Relaxed crystal structures

Sr2CdIrO6 (P21/c), relaxed in r2SCAN:
{"group": "P2_1/n", "cell": {"a": 5.717, "b": 5.85, "c": 8.116, "beta": 90.14}, "sites": [["Sr", "4e", 0.9896, 0.0475, 0.2494], ["Cd", "2c", 0, 0.5, 0], ["Ir", "2b", 0.5, 0, 0], ["O", "4e", 0.0826, 0.4744, 0.2702], ["O", "4e", 0.6831, 0.2712, 0.0468], ["O", "4e", 0.2268, 0.1874, 0.96]]}

CsIrTaO6 (Imma), relaxed in r2SCAN:
{"group": "Imma", "cell": {"a": 7.378, "b": 7.219, "c": 10.382}, "sites": [["Cs", "4e", 0, 0.25, 0.6236], ["Ir", "4a", 0, 0, 0], ["Ta", "4c", 0.25, 0.25, 0.25], ["O", "4e", 0, 0.25, 0.9368], ["O", "4e", 0, 0.25, 0.3138], ["O", "16j", 0.183, 0.0577, 0.1232]]}

CsRbIr2Ta2O12 (Imm2), relaxed in r2SCAN:
{"group": "Imm2", "cell": {"a": 7.361, "b": 7.203, "c": 10.374}, "sites": [["Cs", "2a", 0, 0, 0.6283], ["Rb", "2b", 0, 0.5, 0.39], ["Ir", "4d", 0, 0.2487, 0.0007], ["Ta", "4c", 0.2529, 0, 0.2544], ["O", "2a", 0, 0, 0.9336], ["O", "2b", 0, 0.5, 0.0603], ["O", "2a", 0, 0, 0.3119], ["O", "2b", 0, 0.5, 0.6832], ["O", "8e", 0.1829, 0.1891, 0.1203], ["O", "8e", 0.1849, 0.3031, 0.8741]]}

RbIrNbO6 (Cm), relaxed in r2SCAN:
{"group": "Cm", "cell": {"a": 12.591, "b": 7.348, "c": 7.191, "beta": 124.18}, "sites": [["Rb", "2a", 0, 0, 0], ["Rb", "2a", 0.2449, 0, 0.743], ["Ir", "2a", 0.5947, 0, 0.3104], ["Ir", "2a", 0.6067, 0, 0.8248], ["Nb", "4b", 0.3553, 0.2475, 0.3357], ["O", "2a", 0.2858, 0, 0.2443], ["O", "2a", 0.5329, 0, 0.9961], ["O", "2a", 0.6572, 0, 0.6188], ["O", "2a", 0.911, 0, 0.3651], ["O", "4b", 0.2181, 0.3165, 0.3702], ["O", "4b", 0.2211, 0.3154, 0.9926], ["O", "4b", 0.4716, 0.1845, 0.2372], ["O", "4b", 0.4754, 0.1856, 0.6381]]}

RbIrTaO6 (P4122), relaxed in r2SCAN:
{"group": "P4_122", "cell": {"a": 7.293, "c": 10.307}, "sites": [["Rb", "4c", 0.2461, 0.2461, 0.375], ["Ir", "4a", 0, 0.2448, 0], ["Ta", "4b", 0.5, 0.2517, 0], ["O", "8d", 0.245, 0.2403, 0.063], ["O", "8d", 0.4288, 0.0595, 0.8729], ["O", "4c", 0.947, 0.947, 0.375], ["O", "4c", 0.5584, 0.5584, 0.375]]}

RbIrNbO6 (P2), relaxed in r2SCAN:
{"group": "P2", "cell": {"a": 7.3, "b": 7.337, "c": 10.279, "beta": 90.06}, "sites": [["Rb", "2e", 0.2537, 0, 0.3737], ["Rb", "2e", 0.2579, 0.4899, 0.1264], ["Ir", "1a", 0, 0.9527, 0], ["Ir", "1b", 0, 0.4635, 0.5], ["Ir", "2e", 0.2432, 0.7141, 0.7511], ["Nb", "1c", 0.5, 0.9688, 0], ["Nb", "1d", 0.5, 0.4709, 0.5], ["Nb", "2e", 0.2494, 0.2239, 0.7486], ["O", "2e", 0.0512, 0.7599, 0.8745], ["O", "2e", 0.0566, 0.2727, 0.6203], ["O", "2e", 0.0607, 0.1319, 0.8764], ["O", "2e", 0.0633, 0.6439, 0.6245], ["O", "2e", 0.24, 0.9513, 0.6884], ["O", "2e", 0.2451, 0.4581, 0.4345], ["O", "2e", 0.2449, 0.4624, 0.8179], ["O", "2e", 0.2456, 0.9445, 0.0622], ["O", "2e", 0.4249, 0.7646, 0.8733], ["O", "2e", 0.4343, 0.2676, 0.623], ["O", "2e", 0.4349, 0.648, 0.63], ["O", "2e", 0.4438, 0.1441, 0.8719]]}

Rb2TiIr2WO12 (Cm), relaxed in r2SCAN:
{"group": "Im", "cell": {"a": 7.223, "b": 7.151, "c": 10.231, "beta": 90.54}, "sites": [["Rb", "2a", 0.005, 0, 0.635], ["Rb", "2a", 0.0303, 0.5, 0.3937], ["Ir", "4b", 0.0079, 0.2493, 0.006], ["Ti", "2a", 0.2768, 0, 0.2488], ["W", "2a", 0.7667, 0, 0.2645], ["O", "2a", 0.0071, 0, 0.933], ["O", "2a", 0.0266, 0.5, 0.0724], ["O", "2a", 1.0112, 0, 0.3095], ["O", "2a", 0.0197, 0.5, 0.6893], ["O", "4b", 0.1974, 0.1889, 0.125], ["O", "4b", 0.8198, 0.1872, 0.1248], ["O", "4b", 0.2042, 0.3072, 0.8774], ["O", "4b", 0.8277, 0.312, 0.8799]]}

CsRb3Ir4Ta4O24 (Pmm2), relaxed in r2SCAN:
{"group": "Pmm2", "cell": {"a": 7.356, "b": 7.197, "c": 10.364}, "sites": [["Cs", "1a", 0, 0, 0.6291], ["Rb", "1d", 0.5, 0.5, 0.1369], ["Rb", "1b", 0, 0.5, 0.3918], ["Rb", "1c", 0.5, 0, 0.892], ["Ir", "2g", 0, 0.2489, 0.001], ["Ir", "2h", 0.5, 0.2515, 0.5005], ["Ta", "2e", 0.253, 0, 0.254], ["Ta", "2f", 0.2475, 0.5, 0.7551], ["O", "1a", 0, 0, 0.9344], ["O", "1d", 0.5, 0.5, 0.432], ["O", "1b", 0, 0.5, 0.0599], ["O", "1c", 0.5, 0, 0.5602], ["O", "1a", 0, 0, 0.3113], ["O", "1d", 0.5, 0.5, 0.8141], ["O", "1b", 0, 0.5, 0.684], ["O", "1c", 0.5, 0, 0.1826], ["O", "4i", 0.184, 0.1907, 0.1204], ["O", "4i", 0.3172, 0.3115, 0.6202], ["O", "4i", 0.1849, 0.3023, 0.874], ["O", "4i", 0.315, 0.197, 0.3739]]}

CsRb3Ir4Ta4O24 (C2), relaxed in r2SCAN:
{"group": "C2", "cell": {"a": 10.324, "b": 10.335, "c": 10.296, "beta": 90.1}, "sites": [["Cs", "2a", 0, 0.2528, 0], ["Rb", "2b", 0, 0.7631, 0.5], ["Rb", "4c", 0.7472, 0.0139, 0.2515], ["Ir", "4c", 0.8784, 0.1228, 0.6251], ["Ir", "4c", 0.1238, 0.8786, 0.1252], ["Ta", "4c", 0.1246, 0.3779, 0.6243], ["Ta", "4c", 0.8784, 0.6302, 0.1256], ["O", "4c", 0.0037, 0.2424, 0.6859], ["O", "4c", 0.7574, 0.0008, 0.937], ["O", "4c", 1.0001, 0.7536, 0.1933], ["O", "4c", 0.2418, 0.9973, 0.4382], ["O", "4c", 0.1847, 0.2439, 0.4976], ["O", "4c", 0.7569, 0.1837, 0.7486], ["O", "4c", 0.8124, 0.7511, 0.9943], ["O", "4c", 0.242, 0.8151, 0.2488], ["O", "2a", 0, 0.9346, 0], ["O", "2b", 0, 0.0532, 0.5], ["O", "4c", 0.0523, 0.0001, 0.2493], ["O", "2a", 0, 0.561, 0], ["O", "2b", 0, 0.4435, 0.5], ["O", "4c", 0.4387, -0.0034, 0.2475]]}

CsRb3Ir4Ta4O24 (P312), relaxed in r2SCAN:
{"group": "P312", "cell": {"a": 10.522, "c": 6.435}, "sites": [["Cs", "1a", 0, 0, 0], ["Rb", "3j", 0.5, 0.5, 0], ["Ir", "1f", "2/3", "1/3", 0.5], ["Ir", "3k", 0.1671, 0.8329, 0.5], ["Ta", "1d", "1/3", "2/3", 0.5], ["Ta", "3k", 0.8329, 0.1671, 0.5], ["O", "6l", 0.1923, 0.9957, 0.3326], ["O", "6l", 0.6906, 0.9958, 0.3305], ["O", "6l", 0.1904, 0.4962, 0.3311], ["O", "6l", 0.6904, 0.4954, 0.3309]]}
